Relaxed structures from a DFT study of O on an inner site of N in free-standing monolayer WSi2N4

They can include metastable forms and reference structures, such as a clean host or a free molecule. Learned potentials proposed many of the starting structures, and made any amorphous part.

A slab (N143OSi72W36, charge +2, net moment 1 μB), relaxed in r2SCAN+rVV10:
252
Lattice="17.354 0 0 -8.677 15.029 0 0 0 23" pbc="T T F"
N 1.443 0.837 8.039
N 4.337 0.836 8.034
N 7.23 0.835 8.032
N 10.123 0.835 8.032
N 13.016 0.836 8.034
N 15.91 0.836 8.039
N 0 3.337 8.039
N 2.893 3.341 8.029
N 5.785 3.34 8.032
N 8.676 3.34 8.032
N 11.568 3.34 8.032
N 14.46 3.34 8.029
N -1.447 5.843 8.034
N 1.446 5.843 8.034
N 4.338 5.845 8.032
N 7.231 5.845 8.032
N 10.122 5.845 8.032
N 13.014 5.845 8.032
N -2.893 8.349 8.032
N -0.001 8.348 8.033
N 2.892 8.349 8.033
N 5.784 8.349 8.032
N 8.676 8.349 8.032
N 11.569 8.349 8.032
N -4.339 10.854 8.032
N -1.447 10.854 8.033
N 1.446 10.854 8.033
N 4.338 10.854 8.032
N 7.23 10.854 8.032
N 10.123 10.854 8.032
N -5.786 13.36 8.033
N -2.894 13.36 8.033
N -0.001 13.359 8.033
N 2.893 13.36 8.033
N 5.785 13.36 8.034
N 8.676 13.358 8.029
Si -0.001 1.67 8.521
Si 2.893 1.672 8.504
Si 5.786 1.671 8.511
Si 8.676 1.67 8.511
Si 11.567 1.671 8.51
Si 14.46 1.672 8.503
Si -1.449 4.175 8.504
Si 1.448 4.175 8.504
Si 4.341 4.176 8.51
Si 7.231 4.175 8.511
Si 10.122 4.175 8.511
Si 13.012 4.176 8.51
Si -2.894 6.68 8.51
Si -0.001 6.68 8.511
Si 2.893 6.68 8.511
Si 5.785 6.68 8.511
Si 8.676 6.68 8.511
Si 11.568 6.68 8.511
Si -4.34 9.184 8.511
Si -1.447 9.184 8.511
Si 1.446 9.185 8.511
Si 4.338 9.184 8.511
Si 7.23 9.183 8.511
Si 10.122 9.183 8.511
Si -5.785 11.688 8.51
Si -2.893 11.689 8.511
Si -0.001 11.689 8.511
Si 2.892 11.689 8.511
Si 5.784 11.688 8.51
Si 8.676 11.686 8.509
Si -7.232 14.192 8.503
Si -4.339 14.194 8.511
Si -1.446 14.194 8.511
Si 1.445 14.194 8.511
Si 4.338 14.194 8.511
Si 7.231 14.192 8.503
N 14.466 1.68 10.25
N -7.242 14.194 10.25
N 7.241 14.194 10.25
N 0 1.67 10.273
N 2.887 1.68 10.25
N 5.782 1.671 10.253
N 8.676 1.671 10.253
N 11.57 1.671 10.253
N -1.453 4.165 10.25
N 1.452 4.165 10.25
N 4.338 4.175 10.253
N 7.23 4.175 10.253
N 10.123 4.175 10.253
N 13.015 4.175 10.253
N -2.893 6.678 10.253
N 0 6.673 10.253
N 2.892 6.678 10.253
N 5.784 6.679 10.253
N 8.676 6.68 10.253
N 11.569 6.679 10.253
N -4.34 9.184 10.253
N -1.447 9.183 10.253
N 1.446 9.183 10.253
N 4.339 9.184 10.253
N 7.231 9.184 10.253
N 10.122 9.184 10.253
N -5.787 11.69 10.253
N -2.895 11.69 10.253
N -0.001 11.689 10.253
N 2.894 11.69 10.253
N 5.786 11.69 10.253
N 8.676 11.69 10.253
N -4.344 14.197 10.253
N -1.448 14.195 10.253
N 1.447 14.195 10.253
N 4.343 14.197 10.253
W 2.886 0.003 11.499
W 5.782 0.001 11.499
W 8.676 0.001 11.5
W 11.571 0.001 11.499
W 14.467 0.003 11.499
W 1.46 2.513 11.495
W 4.34 2.507 11.501
W 7.23 2.506 11.5
W 10.123 2.506 11.5
W 13.013 2.507 11.501
W 15.893 2.513 11.495
W -0.001 5.003 11.499
W 2.894 5.01 11.501
W 5.785 5.01 11.501
W 8.676 5.01 11.501
W 11.568 5.01 11.501
W 14.459 5.01 11.501
W -4.34 7.514 11.5
W -1.447 7.512 11.499
W 1.446 7.512 11.499
W 4.339 7.514 11.5
W 7.231 7.514 11.501
W 10.122 7.514 11.501
W -5.786 10.019 11.5
W -2.894 10.019 11.5
W -0.001 10.018 11.499
W 2.893 10.019 11.5
W 5.785 10.019 11.5
W 8.676 10.018 11.501
W -4.341 12.525 11.499
W -1.448 12.525 11.499
W 1.446 12.525 11.499
W 4.34 12.525 11.499
W 7.231 12.522 11.501
W 10.122 12.522 11.501
W 8.677 15.013 11.495
N 2.886 1.673 12.748
N 5.783 1.67 12.748
N 8.676 1.67 12.747
N 11.57 1.67 12.747
N 14.467 1.674 12.747
N -1.447 4.168 12.747
N 1.446 4.168 12.748
N 4.338 4.175 12.75
N 7.23 4.175 12.748
N 10.123 4.175 12.748
N 13.015 4.175 12.75
N -2.893 6.678 12.747
N -0.001 6.673 12.746
N 2.892 6.678 12.748
N 5.784 6.679 12.748
N 8.676 6.68 12.748
N 11.569 6.679 12.748
N -4.339 9.184 12.747
N -1.447 9.183 12.746
N 1.446 9.183 12.746
N 4.338 9.184 12.747
N 7.23 9.185 12.748
N 10.122 9.184 12.748
N -5.786 11.69 12.747
N -2.895 11.69 12.746
N -0.001 11.689 12.746
N 2.893 11.69 12.746
N 5.785 11.69 12.747
N 8.676 11.689 12.75
N -7.237 14.197 12.747
N -4.344 14.197 12.745
N -1.448 14.195 12.746
N 1.447 14.195 12.746
N 4.343 14.197 12.745
N 7.237 14.197 12.747
O -0.001 1.67 12.817
Si 2.902 1.675 14.488
Si 5.788 1.671 14.489
Si 8.676 1.67 14.489
Si 11.565 1.671 14.489
Si 14.451 1.675 14.488
Si -1.456 4.181 14.488
Si 1.455 4.181 14.488
Si 4.344 4.178 14.491
Si 7.232 4.176 14.49
Si 10.121 4.176 14.49
Si 13.009 4.178 14.491
Si -2.896 6.682 14.489
Si -0.001 6.682 14.486
Si 2.894 6.682 14.489
Si 5.786 6.681 14.49
Si 8.677 6.68 14.49
Si 11.567 6.681 14.49
Si -4.339 9.184 14.489
Si -1.447 9.185 14.487
Si 1.446 9.185 14.487
Si 4.338 9.184 14.489
Si 7.23 9.182 14.49
Si 10.123 9.182 14.49
Si -5.784 11.686 14.489
Si -2.892 11.689 14.487
Si -0.001 11.689 14.487
Si 2.891 11.689 14.487
Si 5.783 11.686 14.489
Si 8.676 11.682 14.491
Si -7.231 14.182 14.488
Si -4.337 14.193 14.486
Si -1.446 14.194 14.487
Si 1.445 14.194 14.487
Si 4.336 14.193 14.486
Si 7.23 14.182 14.488
Si -0.001 1.67 14.572
N 1.444 0.836 14.957
N 4.337 0.835 14.967
N 7.23 0.834 14.968
N 10.123 0.834 14.968
N 13.016 0.835 14.967
N 15.909 0.836 14.957
N -0.001 3.338 14.957
N 2.893 3.34 14.971
N 5.785 3.339 14.97
N 8.676 3.339 14.969
N 11.568 3.34 14.97
N 14.46 3.34 14.971
N -1.446 5.844 14.967
N 1.445 5.844 14.967
N 4.338 5.846 14.97
N 7.23 5.845 14.97
N 10.123 5.845 14.97
N 13.015 5.846 14.97
N -2.893 8.35 14.968
N -0.001 8.348 14.966
N 2.891 8.35 14.968
N 5.784 8.35 14.969
N 8.676 8.349 14.97
N 11.569 8.35 14.969
N -4.339 10.854 14.968
N -1.447 10.854 14.967
N 1.446 10.854 14.967
N 4.338 10.855 14.968
N 7.23 10.854 14.97
N 10.123 10.854 14.97
N -5.786 13.36 14.967
N -2.894 13.359 14.966
N -0.001 13.359 14.967
N 2.893 13.359 14.966
N 5.785 13.36 14.967
N 8.676 13.358 14.971

A slab (N143OSi72W36, charge +1), relaxed in r2SCAN+rVV10:
252
Lattice="17.354 0 0 -8.677 15.029 0 0 0 23" pbc="T T F"
N 1.443 0.837 8.033
N 4.337 0.836 8.028
N 7.23 0.835 8.027
N 10.123 0.835 8.027
N 13.016 0.836 8.029
N 15.91 0.836 8.033
N 0 3.337 8.033
N 2.893 3.34 8.023
N 5.784 3.34 8.027
N 8.677 3.34 8.027
N 11.569 3.34 8.027
N 14.46 3.34 8.024
N -1.447 5.843 8.028
N 1.446 5.843 8.028
N 4.338 5.845 8.027
N 7.231 5.845 8.027
N 10.123 5.845 8.027
N 13.015 5.845 8.027
N -2.893 8.349 8.027
N 0 8.348 8.028
N 2.892 8.349 8.027
N 5.784 8.349 8.027
N 8.677 8.349 8.027
N 11.569 8.349 8.027
N -4.34 10.855 8.027
N -1.447 10.854 8.027
N 1.446 10.854 8.027
N 4.339 10.854 8.027
N 7.231 10.854 8.027
N 10.123 10.854 8.027
N -5.786 13.36 8.028
N -2.894 13.36 8.028
N 0 13.36 8.027
N 2.893 13.36 8.028
N 5.786 13.36 8.028
N 8.677 13.358 8.024
Si 0 1.67 8.522
Si 2.893 1.672 8.505
Si 5.786 1.671 8.513
Si 8.677 1.671 8.513
Si 11.567 1.671 8.513
Si 14.46 1.672 8.506
Si -1.449 4.175 8.506
Si 1.448 4.175 8.505
Si 4.341 4.176 8.512
Si 7.231 4.176 8.513
Si 10.122 4.176 8.514
Si 13.013 4.176 8.512
Si -2.894 6.68 8.513
Si 0 6.68 8.513
Si 2.894 6.68 8.513
Si 5.785 6.68 8.513
Si 8.677 6.68 8.514
Si 11.568 6.68 8.513
Si -4.339 9.184 8.513
Si -1.447 9.184 8.513
Si 1.446 9.184 8.513
Si 4.339 9.184 8.513
Si 7.231 9.183 8.513
Si 10.123 9.183 8.513
Si -5.785 11.688 8.513
Si -2.893 11.689 8.513
Si 0 11.689 8.514
Si 2.892 11.689 8.514
Si 5.784 11.687 8.513
Si 8.677 11.686 8.512
Si -7.232 14.192 8.506
Si -4.339 14.194 8.513
Si -1.446 14.194 8.514
Si 1.446 14.194 8.514
Si 4.338 14.194 8.513
Si 7.231 14.192 8.505
N 2.887 1.68 10.248
N 14.466 1.68 10.248
N -1.453 4.166 10.248
N 1.452 4.166 10.248
N -7.242 14.194 10.248
N 7.241 14.194 10.248
N -0.001 1.67 10.269
N 5.783 1.671 10.25
N 8.677 1.671 10.25
N 11.57 1.671 10.251
N 4.338 4.175 10.25
N 7.23 4.175 10.251
N 10.123 4.175 10.251
N 13.016 4.175 10.251
N -2.893 6.678 10.25
N 0 6.674 10.251
N 2.892 6.678 10.25
N 5.784 6.679 10.251
N 8.677 6.68 10.251
N 11.569 6.679 10.251
N -4.339 9.184 10.25
N -1.447 9.183 10.25
N 1.446 9.183 10.25
N 4.339 9.184 10.25
N 7.231 9.185 10.251
N 10.122 9.185 10.25
N -5.787 11.69 10.25
N -2.894 11.69 10.25
N 0 11.689 10.25
N 2.893 11.69 10.25
N 5.786 11.69 10.25
N 8.677 11.69 10.25
N -4.344 14.197 10.251
N -1.448 14.195 10.25
N 1.447 14.195 10.25
N 4.343 14.197 10.251
W 2.887 0.003 11.499
W 5.783 0.001 11.5
W 8.677 0 11.5
W 11.57 0.001 11.5
W 14.466 0.003 11.499
W 1.46 2.513 11.495
W 4.34 2.506 11.501
W 7.231 2.505 11.501
W 10.122 2.505 11.501
W 13.013 2.506 11.502
W 15.893 2.513 11.495
W 0 5.004 11.499
W 2.894 5.011 11.501
W 5.785 5.01 11.501
W 8.677 5.01 11.501
W 11.568 5.01 11.501
W 14.459 5.011 11.501
W -4.34 7.515 11.5
W -1.447 7.513 11.499
W 1.446 7.513 11.5
W 4.339 7.515 11.5
W 7.231 7.514 11.501
W 10.123 7.514 11.501
W -5.785 10.019 11.5
W -2.893 10.019 11.5
W 0 10.019 11.5
W 2.892 10.019 11.5
W 5.785 10.019 11.5
W 8.677 10.018 11.501
W -4.34 12.525 11.499
W -1.447 12.525 11.5
W 1.446 12.525 11.5
W 4.339 12.525 11.5
W 7.231 12.522 11.501
W 10.123 12.522 11.501
W 8.677 15.013 11.495
N 2.886 1.674 12.75
N 14.467 1.674 12.75
N -1.447 4.168 12.75
N 1.446 4.168 12.75
N 0 6.674 12.748
N -1.447 9.183 12.749
N 1.446 9.183 12.749
N -2.894 11.69 12.749
N 0 11.689 12.749
N 2.893 11.69 12.749
N -7.237 14.198 12.749
N -4.344 14.197 12.748
N -1.448 14.195 12.749
N 1.447 14.195 12.75
N 4.343 14.197 12.748
N 7.237 14.198 12.75
O 0 1.67 12.819
N 5.783 1.67 12.75
N 8.677 1.67 12.751
N 11.57 1.67 12.75
N 4.338 4.175 12.752
N 7.23 4.175 12.751
N 10.123 4.175 12.752
N 13.015 4.175 12.753
N -2.892 6.678 12.75
N 2.891 6.678 12.75
N 5.784 6.679 12.751
N 8.677 6.68 12.751
N 11.569 6.679 12.751
N -4.339 9.184 12.75
N 4.338 9.184 12.751
N 7.23 9.185 12.751
N 10.123 9.185 12.751
N -5.786 11.69 12.75
N 5.785 11.69 12.75
N 8.677 11.69 12.752
Si 2.902 1.675 14.486
Si 5.788 1.671 14.487
Si 8.677 1.67 14.487
Si 11.565 1.671 14.487
Si 14.451 1.675 14.486
Si -1.456 4.181 14.486
Si 1.455 4.181 14.486
Si 4.344 4.178 14.489
Si 7.232 4.176 14.488
Si 10.121 4.176 14.488
Si 13.009 4.178 14.489
Si -2.896 6.682 14.487
Si 0 6.682 14.484
Si 2.895 6.682 14.487
Si 5.786 6.681 14.488
Si 8.677 6.68 14.488
Si 11.567 6.681 14.488
Si -4.339 9.184 14.486
Si -1.447 9.185 14.485
Si 1.446 9.185 14.485
Si 4.339 9.184 14.487
Si 7.23 9.182 14.488
Si 10.123 9.182 14.488
Si -5.784 11.686 14.486
Si -2.892 11.689 14.485
Si 0 11.689 14.485
Si 2.891 11.689 14.485
Si 5.783 11.686 14.487
Si 8.677 11.683 14.489
Si -7.231 14.182 14.486
Si -4.337 14.193 14.484
Si -1.446 14.194 14.485
Si 1.445 14.194 14.485
Si 4.336 14.193 14.484
Si 7.23 14.182 14.486
Si 0 1.67 14.567
N 1.443 0.836 14.961
N 4.336 0.835 14.972
N 7.23 0.835 14.974
N 10.123 0.835 14.974
N 13.017 0.835 14.972
N 15.909 0.836 14.962
N 0 3.337 14.962
N 2.893 3.34 14.977
N 5.785 3.34 14.976
N 8.677 3.339 14.975
N 11.568 3.34 14.976
N 14.46 3.34 14.977
N -1.446 5.843 14.972
N 1.445 5.843 14.972
N 4.338 5.845 14.976
N 7.23 5.845 14.976
N 10.123 5.845 14.976
N 13.015 5.845 14.976
N -2.892 8.349 14.974
N 0 8.348 14.972
N 2.892 8.349 14.974
N 5.784 8.35 14.975
N 8.677 8.349 14.975
N 11.569 8.35 14.975
N -4.339 10.855 14.974
N -1.447 10.854 14.972
N 1.446 10.854 14.973
N 4.338 10.855 14.974
N 7.23 10.854 14.976
N 10.123 10.854 14.975
N -5.786 13.36 14.972
N -2.894 13.36 14.972
N 0 13.359 14.973
N 2.893 13.36 14.972
N 5.785 13.36 14.972
N 8.677 13.359 14.976

A slab (N143OSi72W36, net moment 1 μB), relaxed in r2SCAN+rVV10:
252
Lattice="17.354 0 0 -8.677 15.029 0 0 0 23" pbc="T T F"
N 1.448 0.834 7.714
N 4.339 0.835 7.727
N 7.23 0.836 7.73
N 10.123 0.836 7.73
N 13.014 0.835 7.727
N 15.905 0.834 7.715
N 0 3.343 7.714
N 2.893 3.341 7.723
N 5.785 3.341 7.73
N 8.677 3.341 7.731
N 11.569 3.341 7.731
N 14.46 3.341 7.724
N -1.447 5.846 7.727
N 1.446 5.846 7.727
N 4.339 5.845 7.73
N 7.231 5.845 7.731
N 10.123 5.845 7.731
N 13.015 5.845 7.731
N -2.893 8.349 7.73
N 0 8.35 7.728
N 2.893 8.349 7.73
N 5.785 8.349 7.731
N 8.677 8.349 7.731
N 11.568 8.349 7.731
N -4.339 10.854 7.73
N -1.447 10.854 7.729
N 1.446 10.854 7.729
N 4.339 10.854 7.73
N 7.231 10.854 7.731
N 10.122 10.854 7.731
N -5.784 13.358 7.727
N -2.892 13.359 7.728
N 0 13.36 7.729
N 2.892 13.359 7.729
N 5.784 13.359 7.727
N 8.677 13.358 7.724
Si 0 1.67 8.197
Si 2.892 1.67 8.214
Si 5.785 1.671 8.223
Si 8.677 1.671 8.224
Si 11.569 1.671 8.223
Si 14.461 1.67 8.214
Si -1.447 4.175 8.214
Si 1.446 4.175 8.213
Si 4.339 4.175 8.223
Si 7.231 4.175 8.224
Si 10.123 4.175 8.224
Si 13.015 4.175 8.224
Si -2.893 6.68 8.223
Si 0 6.68 8.221
Si 2.893 6.68 8.223
Si 5.785 6.68 8.224
Si 8.677 6.68 8.225
Si 11.569 6.68 8.224
Si -4.339 9.184 8.223
Si -1.447 9.185 8.222
Si 1.446 9.184 8.222
Si 4.339 9.184 8.223
Si 7.231 9.184 8.224
Si 10.123 9.184 8.224
Si -5.785 11.689 8.223
Si -2.893 11.689 8.222
Si 0 11.689 8.222
Si 2.892 11.689 8.222
Si 5.785 11.689 8.223
Si 8.677 11.689 8.223
Si -7.231 14.194 8.214
Si -4.338 14.194 8.221
Si -1.446 14.194 8.222
Si 1.446 14.194 8.222
Si 4.338 14.194 8.221
Si 7.231 14.194 8.214
N -0.001 1.67 9.928
N 2.888 1.675 9.95
N 14.465 1.675 9.95
N -1.449 4.169 9.95
N 1.448 4.169 9.949
N -7.237 14.195 9.949
N 7.236 14.195 9.95
N 5.781 1.671 9.957
N 8.677 1.671 9.957
N 11.572 1.671 9.957
N 4.336 4.174 9.958
N 7.229 4.175 9.958
N 10.124 4.175 9.959
N 13.017 4.173 9.958
N -2.892 6.676 9.957
N 0 6.677 9.954
N 2.892 6.676 9.957
N 5.784 6.679 9.958
N 8.677 6.68 9.959
N 11.569 6.678 9.958
N -4.34 9.184 9.957
N -1.447 9.184 9.956
N 1.446 9.184 9.956
N 4.339 9.184 9.957
N 7.231 9.185 9.958
N 10.122 9.185 9.958
N -5.788 11.692 9.957
N -2.894 11.69 9.956
N 0 11.689 9.956
N 2.893 11.69 9.956
N 5.787 11.692 9.957
N 8.677 11.692 9.958
N -4.341 14.196 9.954
N -1.447 14.195 9.956
N 1.447 14.195 9.956
N 4.34 14.196 9.955
W 0 0.01 11.187
W 2.886 0.003 11.203
W 5.782 0.001 11.206
W 8.677 0.001 11.207
W 11.571 0.001 11.206
W 14.467 0.003 11.204
W -1.439 2.5 11.187
W 1.438 2.501 11.187
W 4.332 2.504 11.209
W 7.229 2.505 11.208
W 10.124 2.505 11.208
W 13.021 2.504 11.21
W -2.889 5.005 11.209
W 0 5.003 11.203
W 2.888 5.005 11.209
W 5.782 5.009 11.209
W 8.677 5.01 11.209
W 11.571 5.009 11.21
W -4.338 7.513 11.207
W -1.446 7.512 11.205
W 1.446 7.512 11.205
W 4.338 7.513 11.207
W 7.23 7.515 11.209
W 10.123 7.515 11.209
W -5.786 10.021 11.207
W -2.893 10.019 11.206
W 0 10.019 11.206
W 2.892 10.019 11.207
W 5.785 10.021 11.207
W 8.677 10.022 11.209
W -7.233 12.53 11.209
W -4.341 12.526 11.205
W -1.447 12.525 11.206
W 1.446 12.525 11.206
W 4.34 12.526 11.206
W 7.233 12.53 11.209
O 0 1.67 12.383
N 2.866 1.668 12.458
N 5.782 1.67 12.456
N 8.677 1.67 12.457
N 11.571 1.671 12.456
N 14.487 1.668 12.458
N -1.432 4.154 12.458
N 1.431 4.154 12.458
N 4.333 4.172 12.461
N 7.229 4.174 12.459
N 10.124 4.174 12.459
N 13.02 4.172 12.461
N -2.892 6.677 12.456
N 0 6.675 12.453
N 2.891 6.677 12.456
N 5.783 6.679 12.459
N 8.677 6.68 12.46
N 11.57 6.679 12.459
N -4.339 9.185 12.457
N -1.446 9.183 12.456
N 1.446 9.183 12.456
N 4.338 9.185 12.457
N 7.23 9.186 12.459
N 10.123 9.186 12.459
N -5.787 11.692 12.456
N -2.894 11.69 12.456
N 0 11.689 12.456
N 2.893 11.69 12.456
N 5.786 11.692 12.456
N 8.677 11.695 12.46
N -7.242 14.218 12.457
N -4.343 14.197 12.453
N -1.448 14.195 12.456
N 1.447 14.195 12.456
N 4.342 14.196 12.453
N 7.241 14.218 12.458
Si 2.867 1.67 14.194
Si 5.779 1.67 14.19
Si 8.677 1.67 14.192
Si 11.574 1.67 14.191
Si 14.485 1.669 14.195
Si -1.434 4.153 14.194
Si 1.433 4.154 14.193
Si 4.333 4.172 14.196
Si 7.229 4.174 14.194
Si 10.124 4.174 14.194
Si 13.021 4.172 14.196
Si -2.89 6.675 14.19
Si 0 6.672 14.189
Si 2.889 6.675 14.19
Si 5.783 6.679 14.194
Si 8.677 6.679 14.194
Si 11.57 6.679 14.194
Si -4.339 9.185 14.192
Si -1.446 9.182 14.19
Si 1.446 9.182 14.191
Si 4.338 9.185 14.192
Si 7.231 9.186 14.194
Si 10.123 9.186 14.194
Si -5.787 11.694 14.19
Si -2.894 11.691 14.191
Si 0 11.689 14.191
Si 2.894 11.691 14.191
Si 5.787 11.695 14.19
Si 8.677 11.696 14.195
Si -7.243 14.216 14.194
Si -4.345 14.198 14.189
Si -1.448 14.195 14.191
Si 1.448 14.195 14.191
Si 4.344 14.198 14.19
Si 7.242 14.216 14.194
N 4.33 0.839 14.673
N 7.228 0.836 14.683
N 10.125 0.836 14.683
N 13.022 0.839 14.674
N 2.886 3.337 14.689
N 5.782 3.339 14.685
N 8.677 3.34 14.686
N 11.572 3.339 14.686
N 14.467 3.336 14.69
N 0 3.352 14.75
N -1.447 5.836 14.673
N 1.446 5.836 14.673
N 4.336 5.843 14.685
N 7.23 5.844 14.686
N 10.123 5.844 14.686
N 13.017 5.843 14.685
N -2.893 8.347 14.682
N 0 8.345 14.681
N 2.892 8.347 14.683
N 5.784 8.35 14.685
N 11.569 8.35 14.685
N 8.677 8.35 14.686
N -4.341 10.856 14.682
N -1.447 10.854 14.682
N 1.447 10.854 14.682
N 4.34 10.856 14.683
N 7.231 10.857 14.685
N 10.122 10.857 14.685
N -5.792 13.364 14.673
N -2.896 13.361 14.681
N 0 13.36 14.682
N 2.896 13.361 14.681
N 5.791 13.364 14.674
N 8.677 13.367 14.69
N 1.456 0.829 14.751
N 15.896 0.829 14.752
Si -0.001 1.67 15.286

A slab (N143OSi72W36, net moment 1 μB), relaxed in r2SCAN+rVV10:
252
Lattice="17.354 0 0 -8.677 15.029 0 0 0 23" pbc="T T F"
N 1.443 0.837 8.032
N 4.337 0.835 8.023
N 7.23 0.835 8.023
N 10.123 0.835 8.023
N 13.016 0.835 8.024
N 15.91 0.837 8.03
N 0 3.336 8.032
N 2.892 3.34 8.021
N 5.784 3.34 8.023
N 8.676 3.34 8.023
N 11.568 3.34 8.024
N 14.46 3.34 8.021
N -1.447 5.843 8.024
N 1.445 5.844 8.023
N 4.338 5.845 8.023
N 7.23 5.844 8.023
N 10.122 5.844 8.023
N 13.014 5.844 8.024
N -2.893 8.349 8.023
N -0.001 8.348 8.024
N 2.891 8.349 8.023
N 5.784 8.349 8.023
N 8.676 8.349 8.023
N 11.568 8.349 8.023
N -4.34 10.854 8.024
N -1.447 10.854 8.023
N 1.445 10.854 8.023
N 4.338 10.854 8.023
N 7.23 10.854 8.024
N 10.122 10.854 8.024
N -5.786 13.359 8.024
N -2.894 13.359 8.024
N -0.001 13.359 8.023
N 2.892 13.359 8.024
N 5.785 13.36 8.024
N 8.676 13.358 8.021
Si 0 1.67 8.534
Si 2.894 1.671 8.512
Si 5.785 1.67 8.517
Si 8.676 1.67 8.517
Si 11.567 1.67 8.517
Si 14.46 1.671 8.51
Si -1.449 4.175 8.511
Si 1.448 4.176 8.512
Si 4.34 4.176 8.517
Si 7.231 4.175 8.518
Si 10.121 4.175 8.518
Si 13.013 4.175 8.518
Si -2.894 6.68 8.518
Si -0.001 6.68 8.517
Si 2.893 6.68 8.517
Si 5.785 6.68 8.518
Si 8.676 6.679 8.518
Si 11.567 6.68 8.518
Si -4.34 9.184 8.517
Si -1.447 9.184 8.518
Si 1.445 9.184 8.518
Si 4.338 9.184 8.517
Si 7.23 9.183 8.518
Si 10.122 9.183 8.518
Si -5.786 11.688 8.518
Si -2.893 11.689 8.518
Si -0.001 11.689 8.517
Si 2.891 11.689 8.517
Si 5.784 11.688 8.517
Si 8.676 11.687 8.518
Si -7.232 14.192 8.511
Si -4.339 14.194 8.517
Si -1.447 14.194 8.518
Si 1.445 14.194 8.517
Si 4.337 14.194 8.518
Si 7.231 14.193 8.51
N 2.894 1.675 10.248
N 14.463 1.679 10.248
N -1.452 4.169 10.248
N 1.452 4.174 10.248
N -7.239 14.192 10.248
N 7.239 14.191 10.248
N -0.003 1.669 10.275
N 5.784 1.672 10.251
N 8.676 1.669 10.251
N 11.57 1.669 10.251
N 4.338 4.174 10.251
N 7.232 4.174 10.251
N 10.122 4.176 10.251
N 13.013 4.173 10.252
N -2.894 6.68 10.252
N -0.002 6.674 10.251
N 2.893 6.679 10.251
N 5.784 6.681 10.251
N 8.675 6.679 10.251
N 11.569 6.679 10.251
N -4.341 9.183 10.251
N -1.446 9.183 10.251
N 1.445 9.185 10.251
N 4.337 9.184 10.251
N 7.231 9.184 10.251
N 10.122 9.185 10.251
N -5.786 11.688 10.252
N -2.894 11.69 10.251
N -0.002 11.688 10.25
N 2.893 11.689 10.25
N 5.784 11.69 10.251
N 8.674 11.688 10.252
N -4.345 14.195 10.251
N -1.446 14.193 10.251
N 1.446 14.195 10.25
N 4.34 14.195 10.252
W 2.886 0.001 11.498
W 5.784 0 11.499
W 8.676 0 11.499
W 11.568 0 11.499
W 14.465 0.002 11.499
W 1.466 2.516 11.49
W 4.341 2.505 11.5
W 7.231 2.505 11.5
W 10.122 2.505 11.5
W 13.011 2.504 11.501
W 15.885 2.517 11.495
W -0.003 5.004 11.498
W 2.894 5.012 11.5
W 5.785 5.01 11.5
W 8.676 5.01 11.5
W 11.567 5.01 11.501
W 14.458 5.01 11.501
W -1.446 7.514 11.499
W 1.445 7.514 11.499
W 4.339 7.515 11.5
W 7.23 7.514 11.5
W 10.122 7.514 11.501
W 13.013 7.515 11.5
W -2.894 10.019 11.499
W -0.001 10.019 11.499
W 2.892 10.019 11.499
W 5.784 10.019 11.5
W 8.676 10.018 11.501
W 11.568 10.018 11.5
W -4.339 12.525 11.499
W -1.447 12.524 11.499
W 1.445 12.524 11.499
W 4.338 12.523 11.499
W 7.227 12.522 11.501
W 10.122 12.521 11.502
W 8.676 15.004 11.495
N 2.89 1.672 12.745
N 5.784 1.671 12.748
N 8.675 1.669 12.749
N 11.569 1.669 12.75
N 14.465 1.672 12.75
N -1.448 4.17 12.749
N 1.447 4.172 12.745
N 4.337 4.174 12.75
N 7.231 4.174 12.749
N 10.122 4.176 12.75
N -2.893 6.68 12.748
N -0.003 6.674 12.746
N 2.893 6.679 12.748
N 5.784 6.681 12.749
N 11.569 6.679 12.75
N -4.341 9.183 12.749
N -1.446 9.183 12.748
N 1.445 9.185 12.748
N 4.336 9.184 12.749
N 7.231 9.184 12.75
N -5.785 11.689 12.748
N -2.894 11.69 12.748
N -0.002 11.688 12.748
N 2.893 11.689 12.748
N 5.783 11.69 12.75
N -7.236 14.196 12.749
N -4.345 14.195 12.746
N -1.447 14.193 12.748
N 1.446 14.195 12.748
N 4.34 14.195 12.747
N 7.234 14.196 12.75
O -0.01 1.665 12.819
N 13.012 4.173 12.75
N 8.675 6.679 12.75
N 10.122 9.185 12.75
N 8.673 11.688 12.75
Si 2.901 1.675 14.477
Si 5.786 1.67 14.481
Si 8.675 1.67 14.482
Si 11.565 1.67 14.482
Si 14.451 1.674 14.482
Si -1.457 4.18 14.48
Si 1.455 4.18 14.477
Si 4.342 4.177 14.482
Si 7.231 4.175 14.482
Si 10.12 4.175 14.482
Si 13.009 4.177 14.483
Si -2.896 6.681 14.481
Si -0.001 6.681 14.478
Si 2.893 6.681 14.481
Si 5.785 6.68 14.482
Si 8.676 6.679 14.483
Si 11.567 6.68 14.483
Si -4.34 9.184 14.482
Si -1.447 9.185 14.48
Si 1.445 9.184 14.48
Si 4.337 9.184 14.482
Si 7.229 9.182 14.482
Si 10.122 9.182 14.483
Si -5.785 11.686 14.481
Si -2.893 11.689 14.48
Si -0.001 11.689 14.481
Si 2.89 11.688 14.481
Si 5.782 11.685 14.482
Si 8.676 11.683 14.483
Si -7.231 14.183 14.48
Si -4.338 14.193 14.478
Si -1.447 14.193 14.48
Si 1.444 14.193 14.481
Si 4.335 14.192 14.479
Si 7.229 14.183 14.482
Si -0.002 1.669 14.553
N 1.442 0.836 14.961
N 4.335 0.835 14.974
N 7.229 0.834 14.976
N 10.122 0.834 14.977
N 13.015 0.835 14.976
N 15.909 0.836 14.966
N -0.001 3.336 14.961
N 2.892 3.34 14.977
N 5.784 3.339 14.978
N 8.676 3.339 14.978
N 11.567 3.339 14.979
N 14.46 3.34 14.979
N -1.447 5.843 14.975
N 1.444 5.842 14.974
N 4.337 5.845 14.978
N 7.23 5.844 14.978
N 10.122 5.844 14.978
N 13.014 5.845 14.978
N -2.893 8.349 14.977
N -0.001 8.348 14.974
N 2.891 8.349 14.976
N 5.783 8.349 14.978
N 8.676 8.349 14.978
N 11.568 8.349 14.978
N -4.34 10.854 14.977
N -1.448 10.854 14.976
N 1.445 10.854 14.976
N 4.337 10.854 14.977
N 7.229 10.853 14.979
N 10.122 10.854 14.978
N -5.787 13.36 14.975
N -2.895 13.36 14.975
N -0.001 13.359 14.976
N 2.892 13.359 14.975
N 5.784 13.36 14.976
N 8.676 13.358 14.979
